Relaxed structures from a DFT study of Ga on As's site at the As core of the 30° Shockley partial in GaAs (F-43m)

They can include metastable forms and reference structures, such as a clean host or a free molecule. Learned potentials proposed many of the starting structures, and made any amorphous part.

The defect in the dipole's cell (As287Ga289, charge -3, net moment 1 μB), relaxed in r2SCAN:
576
Lattice="21.4436 -19.6645 0.9696 20.3312 19.6645 -0.8532 0 0 16.0337" pbc="T T T"
As 12.492 9.41 -0.365
Ga 28.727 10.24 -0.285
As 17.193 6.132 -0.189
As 24.151 6.124 -0.153
Ga 19.51 6.941 -0.155
Ga 26.457 6.944 -0.205
As 19.488 9.395 -0.165
As 26.429 9.391 -0.207
Ga 14.826 10.216 -0.237
Ga 21.804 10.211 -0.157
As 14.853 12.678 -0.207
Ga 24.214 3.673 -0.101
As 21.808 12.664 -0.12
Ga 17.185 13.488 -0.132
Ga 24.121 13.488 -0.143
As 24.152 15.937 -0.068
Ga 15.195 0.394 0.025
As 17.247 15.943 -0.045
Ga 19.58 16.776 -0.015
As 12.962 -0.44 0.101
Ga 26.857 -2.856 0.235
Ga 12.948 -2.897 0.274
As 31.64 -3.582 0.393
Ga 10.745 -6.282 0.452
Ga 31.621 -6.065 0.493
As 10.737 -3.898 0.485
As 8.401 -7.001 0.605
Ga 6.126 -2.875 0.75
Ga 33.998 -2.805 0.861
As 6.168 -0.417 0.917
Ga 3.933 0.415 0.958
As 41.199 -0.424 1.106
Ga 38.921 0.411 1.164
As 4.228 2.871 1.215
As 34.159 -0.363 1.28
Ga 6.602 3.663 1.306
As 6.641 6.136 1.377
Ga 34.49 3.747 1.507
As 34.529 6.186 1.538
Ga 8.986 6.927 1.553
Ga 11.326 10.256 1.613
As 11.449 2.823 1.672
As 32.188 2.997 1.675
As 13.7 6.151 1.714
Ga 29.909 7.004 1.673
As 29.894 9.438 1.695
Ga 9.578 -0.608 1.843
Ga 13.733 3.69 1.786
Ga 27.676 3.684 1.85
As 27.622 6.137 1.791
Ga 16.019 6.958 1.8
As 16.005 9.414 1.781
As 22.955 9.383 1.844
Ga 18.328 10.221 1.837
Ga 25.264 10.199 1.806
As 25.255 12.638 1.841
As 18.43 2.854 1.902
As 25.38 2.858 1.908
Ga 20.736 3.668 1.915
As 20.676 6.121 1.858
Ga 22.985 6.935 1.852
As 18.342 12.675 1.875
Ga 20.664 13.493 1.895
As 23.219 -0.418 2.046
As 30.039 -0.405 1.953
Ga 11.697 0.363 2.037
Ga 25.516 0.405 2.007
As 20.711 15.947 1.979
Ga 23.034 16.78 1.961
As 16.296 -0.417 2.084
Ga 18.578 0.402 2.053
As 18.727 -16.789 2.211
Ga 21.044 -15.961 2.182
As 21.042 -3.685 2.187
Ga 16.395 -2.869 2.205
Ga 23.351 -2.87 2.19
As 21.109 -13.503 2.255
Ga 16.501 -12.667 2.313
Ga 23.433 -12.687 2.268
As 16.504 -10.219 2.334
As 23.452 -10.228 2.292
Ga 18.813 -9.404 2.291
Ga 25.777 -9.413 2.337
As 18.789 -6.953 2.271
As 25.766 -6.954 2.307
Ga 14.153 -6.149 2.34
Ga 21.099 -6.138 2.256
As 14.11 -3.703 2.284
As 28.049 -3.676 2.283
Ga 30.37 -2.818 2.319
Ga 28.092 -6.133 2.377
Ga 9.547 -2.919 2.428
Ga 32.167 0.657 2.376
As 30.448 -10.255 2.48
Ga 11.884 -9.442 2.459
As 11.869 -7.014 2.477
As 32.791 -6.93 2.533
Ga 7.224 -6.197 2.626
As 7.258 -3.785 2.689
Ga 35.133 -6.148 2.756
As 35.188 -3.69 2.843
Ga 7.622 0.372 2.842
Ga 37.545 -2.89 2.94
As 2.821 -0.419 2.97
Ga 0.547 0.415 3.034
As 37.782 -0.437 3.152
Ga 35.503 0.366 3.248
As 7.77 2.842 3.32
As 35.615 2.854 3.462
Ga 10.15 3.584 3.58
As 10.165 6.08 3.587
Ga 33.382 6.994 3.562
As 12.495 9.414 3.646
Ga 31.083 3.852 3.69
As 31.051 6.265 3.681
Ga 12.489 6.935 3.69
Ga 28.739 10.235 3.723
As 14.93 2.851 3.829
As 28.84 2.865 3.841
As 17.191 6.128 3.82
Ga 26.463 6.954 3.801
As 19.49 9.396 3.843
As 26.433 9.4 3.8
Ga 14.825 10.224 3.774
As 14.847 12.688 3.805
As 21.913 2.854 3.93
Ga 17.241 3.669 3.886
Ga 24.213 3.673 3.907
As 24.157 6.126 3.854
Ga 19.508 6.94 3.856
Ga 21.807 10.215 3.852
As 21.817 12.669 3.888
Ga 17.18 13.491 3.883
Ga 24.134 13.496 3.86
As 24.181 15.949 3.935
Ga 22.054 0.402 4.04
Ga 28.91 0.385 3.978
As 17.235 15.947 3.976
Ga 19.568 16.777 3.999
As 12.825 -0.434 4.107
As 19.764 -0.417 4.06
As 26.626 -0.419 4.055
Ga 15.099 0.396 4.072
As 22.186 -16.785 4.177
Ga 17.579 -15.964 4.234
Ga 24.526 -15.964 4.192
As 17.572 -3.688 4.21
As 24.529 -3.69 4.218
Ga 19.869 -2.868 4.181
As 17.642 -13.506 4.3
As 24.59 -13.501 4.273
Ga 19.955 -12.685 4.267
Ga 26.927 -12.691 4.34
As 19.968 -10.228 4.292
Ga 15.349 -9.404 4.349
Ga 22.285 -9.412 4.292
As 15.325 -6.96 4.334
As 22.266 -6.956 4.27
Ga 17.625 -6.138 4.276
Ga 24.585 -6.143 4.296
Ga 12.926 -2.88 4.28
Ga 26.845 -2.863 4.252
As 13.051 -10.24 4.439
As 26.952 -10.223 4.354
As 29.297 -6.931 4.407
As 31.656 -3.58 4.398
Ga 29.287 -9.408 4.459
Ga 10.698 -6.163 4.481
Ga 31.627 -6.064 4.499
As 10.65 -3.732 4.46
As 8.393 -6.994 4.607
Ga 6.175 -2.883 4.715
As 6.342 -0.415 4.825
Ga 34.037 -2.844 4.854
Ga 32.251 0.653 4.859
Ga 4.061 0.411 4.952
As 41.153 -0.423 5.136
Ga 38.868 0.412 5.206
As 4.249 2.876 5.217
As 34.371 -0.431 5.276
Ga 6.606 3.699 5.29
As 6.643 6.16 5.391
Ga 34.511 3.753 5.485
As 34.538 6.19 5.543
As 32.226 2.977 5.638
Ga 8.993 6.928 5.556
Ga 11.327 10.258 5.622
As 11.389 2.794 5.672
As 13.678 6.116 5.724
Ga 29.904 7.013 5.712
As 29.893 9.444 5.719
Ga 13.712 3.645 5.794
Ga 27.668 3.689 5.828
As 27.617 6.142 5.8
Ga 16.003 6.936 5.807
As 15.997 9.398 5.788
Ga 18.323 10.21 5.844
Ga 25.274 10.211 5.815
As 30.24 -0.348 5.947
As 18.435 2.856 5.91
As 25.373 2.858 5.918
Ga 20.74 3.671 5.924
As 20.681 6.125 5.866
Ga 22.991 6.94 5.858
As 22.963 9.392 5.851
As 18.343 12.666 5.88
As 25.267 12.657 5.852
Ga 20.665 13.49 5.9
Ga 18.593 0.403 6.048
Ga 25.479 0.405 6.045
As 20.72 15.944 5.981
Ga 23.043 16.782 5.958
As 16.314 -0.42 6.069
As 23.193 -0.421 6.072
Ga 11.611 0.358 6.084
As 18.717 -16.788 6.223
Ga 21.038 -15.961 6.192
As 21.038 -3.687 6.201
Ga 16.397 -2.872 6.205
Ga 23.346 -2.871 6.202
As 21.107 -13.503 6.264
Ga 16.507 -12.664 6.318
Ga 23.432 -12.683 6.277
As 16.506 -10.217 6.345
As 23.454 -10.223 6.3
Ga 18.814 -9.403 6.301
Ga 25.781 -9.408 6.347
As 18.788 -6.952 6.284
As 25.776 -6.947 6.315
Ga 14.157 -6.149 6.342
Ga 21.097 -6.139 6.268
As 14.109 -3.703 6.275
As 28.073 -3.657 6.287
Ga 30.398 -2.781 6.318
As 11.869 -7.011 6.45
Ga 28.104 -6.119 6.383
As 30.451 -10.255 6.49
Ga 11.883 -9.44 6.451
As 32.788 -6.928 6.545
Ga 9.551 -2.98 6.536
Ga 7.241 -6.184 6.633
As 7.242 -3.751 6.71
Ga 35.128 -6.145 6.776
As 35.173 -3.686 6.879
As 2.858 -0.417 6.935
Ga 7.397 0.388 6.914
Ga 37.526 -2.878 6.96
As 9.582 -0.608 6.995
Ga 0.58 0.416 7.01
As 37.7 -0.419 7.203
Ga 35.409 0.443 7.334
As 7.762 2.83 7.302
As 35.6 2.899 7.48
Ga 10.153 3.568 7.613
As 10.156 6.066 7.597
Ga 33.377 6.991 7.568
Ga 31.084 3.733 7.676
As 31.072 6.182 7.679
Ga 12.482 6.924 7.699
As 12.491 9.404 7.653
Ga 28.729 10.245 7.732
As 14.933 2.842 7.838
As 28.812 2.888 7.839
As 17.19 6.128 7.828
Ga 26.458 6.947 7.812
As 26.431 9.396 7.81
Ga 14.824 10.213 7.781
As 14.853 12.675 7.81
Ga 28.997 0.444 7.911
As 21.912 2.853 7.941
Ga 17.241 3.671 7.891
Ga 24.214 3.675 7.917
As 24.152 6.127 7.864
Ga 19.508 6.94 7.863
As 19.489 9.395 7.852
Ga 21.806 10.214 7.86
As 21.814 12.668 7.897
Ga 17.185 13.487 7.886
Ga 24.129 13.493 7.87
As 24.162 15.945 7.946
As 26.699 -0.407 8.03
As 17.249 15.942 7.973
Ga 19.583 16.775 8.002
As 12.89 -0.437 8.099
As 19.735 -0.417 8.081
Ga 15.152 0.388 8.059
Ga 22.028 0.4 8.061
As 22.194 -16.785 8.181
Ga 17.581 -15.96 8.248
Ga 24.532 -15.963 8.192
As 17.56 -3.687 8.222
As 24.54 -3.683 8.224
Ga 19.86 -2.869 8.191
As 17.642 -13.502 8.31
As 24.592 -13.501 8.279
Ga 19.956 -12.684 8.277
As 19.973 -10.228 8.3
Ga 22.289 -9.41 8.301
As 15.314 -6.959 8.346
As 22.273 -6.954 8.277
Ga 17.618 -6.137 8.287
Ga 24.592 -6.139 8.302
Ga 12.951 -2.892 8.284
Ga 26.858 -2.856 8.252
Ga 26.927 -12.687 8.354
As 13.036 -10.231 8.448
As 26.95 -10.221 8.368
Ga 15.341 -9.407 8.358
As 29.293 -6.932 8.418
As 31.64 -3.582 8.41
Ga 29.286 -9.409 8.468
Ga 10.733 -6.249 8.486
Ga 31.621 -6.065 8.51
As 10.715 -3.845 8.488
As 8.398 -6.991 8.617
Ga 6.14 -2.871 8.747
Ga 33.997 -2.806 8.878
As 6.219 -0.407 8.921
Ga 3.961 0.416 8.984
As 41.205 -0.425 9.122
Ga 38.925 0.411 9.181
As 4.229 2.873 9.23
As 34.157 -0.364 9.295
Ga 6.601 3.659 9.304
As 6.641 6.131 9.395
Ga 34.491 3.744 9.522
As 34.532 6.182 9.551
Ga 8.987 6.918 9.567
Ga 11.326 10.251 9.63
As 11.409 2.787 9.695
As 32.189 2.996 9.691
As 13.681 6.119 9.732
Ga 29.91 7.006 9.689
As 29.894 9.441 9.712
Ga 13.719 3.652 9.804
As 27.623 6.14 9.808
Ga 16.006 6.937 9.817
As 15.997 9.398 9.798
Ga 25.273 10.212 9.824
As 9.503 -0.614 9.931
As 18.427 2.854 9.919
As 25.382 2.859 9.925
Ga 20.735 3.669 9.932
Ga 27.678 3.685 9.866
As 20.677 6.123 9.875
Ga 22.989 6.94 9.869
As 22.962 9.392 9.861
Ga 18.322 10.211 9.854
As 18.34 12.669 9.892
As 25.268 12.658 9.858
Ga 20.663 13.489 9.912
As 30.039 -0.406 9.97
Ga 25.521 0.406 10.024
As 20.714 15.944 9.996
Ga 23.038 16.778 9.978
As 16.268 -0.417 10.111
As 23.226 -0.419 10.061
Ga 11.693 0.349 10.086
Ga 18.561 0.402 10.073
As 18.729 -16.789 10.228
Ga 21.046 -15.961 10.198
As 21.044 -3.687 10.203
Ga 16.392 -2.869 10.223
Ga 23.353 -2.87 10.206
As 21.109 -13.504 10.272
Ga 16.503 -12.669 10.328
Ga 23.433 -12.688 10.285
As 16.507 -10.221 10.349
As 23.452 -10.228 10.31
Ga 18.815 -9.406 10.306
As 18.792 -6.955 10.287
As 25.766 -6.953 10.326
Ga 21.101 -6.139 10.272
As 14.102 -3.697 10.301
As 28.05 -3.676 10.3
Ga 30.37 -2.818 10.336
Ga 25.776 -9.411 10.358
Ga 14.153 -6.145 10.358
Ga 28.092 -6.133 10.394
Ga 32.166 0.657 10.392
As 30.448 -10.262 10.498
Ga 11.881 -9.432 10.476
As 11.863 -6.997 10.5
As 32.79 -6.934 10.55
Ga 9.557 -2.962 10.479
Ga 7.243 -6.184 10.643
As 7.254 -3.751 10.709
Ga 35.132 -6.151 10.773
As 35.186 -3.692 10.86
Ga 7.526 0.379 10.926
Ga 37.544 -2.892 10.955
As 2.829 -0.421 10.985
Ga 0.551 0.415 11.048
As 37.778 -0.438 11.165
Ga 35.501 0.365 11.262
As 7.784 2.827 11.321
As 35.616 2.853 11.478
Ga 10.164 3.572 11.63
As 10.16 6.068 11.607
Ga 33.384 6.989 11.573
Ga 31.083 3.852 11.706
As 31.052 6.264 11.696
Ga 12.486 6.923 11.711
As 12.491 9.404 11.662
Ga 28.741 10.236 11.74
As 17.185 6.122 11.838
Ga 26.464 6.956 11.818
As 26.435 9.403 11.817
Ga 14.822 10.217 11.79
As 14.844 12.682 11.821
As 14.92 2.844 11.852
As 21.915 2.855 11.945
As 28.84 2.865 11.858
Ga 17.238 3.663 11.904
Ga 24.215 3.674 11.923
As 24.159 6.127 11.87
Ga 19.504 6.937 11.872
As 19.488 9.393 11.86
Ga 21.806 10.213 11.869
As 21.817 12.667 11.905
Ga 17.177 13.488 11.898
Ga 24.134 13.492 11.882
Ga 28.912 0.385 11.995
As 17.233 15.944 11.992
As 24.177 15.944 11.957
Ga 19.565 16.775 12.014
As 19.769 -0.418 12.066
As 26.628 -0.419 12.072
Ga 15.055 0.391 12.096
Ga 22.058 0.403 12.051
As 22.187 -16.786 12.195
Ga 17.578 -15.965 12.25
Ga 24.527 -15.964 12.211
As 17.573 -3.691 12.224
As 24.53 -3.689 12.235
Ga 19.871 -2.87 12.195
As 12.751 -0.437 12.184
As 17.642 -13.506 12.316
As 24.589 -13.503 12.291
Ga 19.954 -12.686 12.284
As 19.968 -10.229 12.309
Ga 22.285 -9.412 12.309
As 15.328 -6.961 12.347
As 22.267 -6.957 12.287
Ga 17.629 -6.14 12.29
Ga 24.585 -6.142 12.313
Ga 12.932 -2.885 12.307
Ga 26.846 -2.863 12.268
Ga 26.928 -12.698 12.36
As 13.055 -10.246 12.445
As 26.952 -10.229 12.372
Ga 15.351 -9.406 12.362
As 29.296 -6.933 12.424
As 31.655 -3.581 12.415
Ga 29.286 -9.41 12.475
Ga 10.692 -6.151 12.507
Ga 31.626 -6.066 12.515
As 10.647 -3.702 12.528
As 8.392 -6.99 12.63
Ga 6.17 -2.899 12.764
Ga 34.036 -2.844 12.87
As 6.321 -0.437 12.905
Ga 32.251 0.653 12.876
Ga 4.039 0.409 12.981
As 41.144 -0.424 13.143
Ga 38.862 0.413 13.217
As 4.245 2.87 13.237
As 34.371 -0.431 13.292
Ga 6.611 3.664 13.324
As 6.646 6.135 13.401
Ga 34.511 3.752 13.501
As 34.538 6.189 13.558
Ga 8.99 6.924 13.577
Ga 11.325 10.256 13.638
As 11.381 2.773 13.718
As 32.226 2.976 13.655
As 13.673 6.107 13.745
Ga 29.904 7.011 13.728
As 29.894 9.442 13.734
Ga 13.707 3.634 13.824
Ga 27.668 3.688 13.844
As 27.617 6.141 13.816
Ga 16 6.93 13.826
As 15.994 9.393 13.804
Ga 25.273 10.209 13.834
As 18.436 2.856 13.925
As 25.373 2.858 13.934
Ga 20.742 3.671 13.939
As 20.681 6.124 13.882
Ga 22.992 6.94 13.874
As 22.963 9.39 13.868
Ga 18.32 10.206 13.861
As 18.34 12.663 13.896
As 25.266 12.654 13.873
Ga 20.661 13.486 13.917
As 30.24 -0.348 13.964
Ga 18.599 0.403 14.047
As 20.713 15.941 13.996
Ga 23.035 16.778 13.981
As 16.323 -0.423 14.063
As 23.194 -0.421 14.085
Ga 25.48 0.405 14.06
As 18.715 -16.788 14.24
Ga 21.037 -15.961 14.21
As 21.039 -3.687 14.216
Ga 16.401 -2.875 14.218
Ga 23.346 -2.871 14.218
Ga 11.571 0.339 14.233
As 21.106 -13.503 14.281
Ga 16.507 -12.665 14.334
Ga 23.43 -12.684 14.295
As 23.453 -10.224 14.317
Ga 18.814 -9.404 14.317
As 18.789 -6.953 14.299
As 25.775 -6.947 14.331
Ga 21.098 -6.139 14.283
As 14.114 -3.707 14.298
As 28.073 -3.657 14.304
Ga 30.398 -2.782 14.334
As 16.506 -10.218 14.36
Ga 25.78 -9.409 14.363
As 11.879 -7.029 14.449
Ga 14.161 -6.153 14.355
Ga 28.103 -6.12 14.4
As 30.449 -10.258 14.505
Ga 11.887 -9.453 14.454
As 32.787 -6.93 14.56
Ga 9.546 -2.962 14.634
Ga 7.242 -6.189 14.663
As 7.242 -3.759 14.75
Ga 35.127 -6.147 14.792
As 35.172 -3.687 14.895
As 2.827 -0.421 14.95
Ga 37.524 -2.878 14.975
Ga 0.558 0.417 15.019
Ga 7.384 0.377 14.986
As 37.699 -0.418 15.218
As 9.546 -0.613 15.26
As 7.767 2.825 15.34
Ga 35.408 0.444 15.35
As 35.598 2.901 15.498
As 10.155 6.077 15.616
Ga 33.377 6.989 15.583
Ga 10.163 3.583 15.658
Ga 31.083 3.732 15.692
As 31.071 6.181 15.695
Ga 12.484 6.931 15.72
Ga 28.996 0.444 15.928
As 14.942 2.846 15.86
As 28.811 2.887 15.856
Ga 17.246 3.675 15.907
As 26.697 -0.407 16.048
As 21.912 2.852 15.957
As 19.737 -0.417 16.088
Ga 22.029 0.4 16.073
As 22.19 -16.785 16.197
Ga 24.53 -15.965 16.217
As 17.562 -3.687 16.237
As 24.538 -3.683 16.24
Ga 19.861 -2.869 16.206
Ga 17.579 -15.959 16.265
As 17.641 -13.501 16.327
As 24.591 -13.503 16.294
Ga 19.954 -12.683 16.294
As 19.971 -10.227 16.318
Ga 22.288 -9.41 16.318
As 22.272 -6.954 16.294
Ga 17.618 -6.138 16.301
Ga 24.591 -6.138 16.318
Ga 26.929 -12.696 16.367
As 26.951 -10.227 16.379
Ga 15.34 -9.409 16.373
As 15.316 -6.962 16.361
As 29.293 -6.932 16.433
As 13.036 -10.235 16.46
Ga 29.285 -9.409 16.483
